Relaxed crystal structures

YAlF6 (Imma), relaxed in PBE:
{"group": "Imma", "cell": {"a": 8.147, "b": 7.146, "c": 10.788}, "sites": [["Al", "4a", 0, 0, 0], ["Y", "4c", 0.25, 0.25, 0.25], ["F", "4e", 0, 0.25, -0.0405], ["F", "4e", 0, 0.25, 0.3241], ["F", "16j", 0.1583, 0.0434, 0.1165]]}

ErAlF6 (Imma), relaxed in PBE:
{"group": "Imma", "cell": {"a": 8.058, "b": 7.135, "c": 10.716}, "sites": [["Al", "4a", 0, 0, 0], ["Er", "4c", 0.25, 0.25, 0.25], ["F", "4e", 0, 0.25, -0.0417], ["F", "4e", 0, 0.25, 0.3239], ["F", "16j", 0.16, 0.0444, 0.1171]]}

AlZrF7 (Imma), relaxed in PBE:
{"group": "Imma", "cell": {"a": 10.832, "b": 7.034, "c": 7.569}, "sites": [["Al", "4a", 0, 0, 0], ["Zr", "4c", 0.25, 0.25, 0.25], ["F", "4e", 0, 0.25, -0.0648], ["F", "8i", 0.1796, 0.25, 0.4854], ["F", "16j", 0.1195, 0.0508, 0.1646]]}

TmAlF6 (Imma), relaxed in PBE:
{"group": "Imma", "cell": {"a": 8.004, "b": 7.129, "c": 10.671}, "sites": [["Al", "4a", 0, 0, 0], ["Tm", "4c", 0.25, 0.25, 0.25], ["F", "4e", 0, 0.25, -0.0426], ["F", "4e", 0, 0.25, 0.3235], ["F", "16j", 0.1611, 0.0453, 0.1175]]}
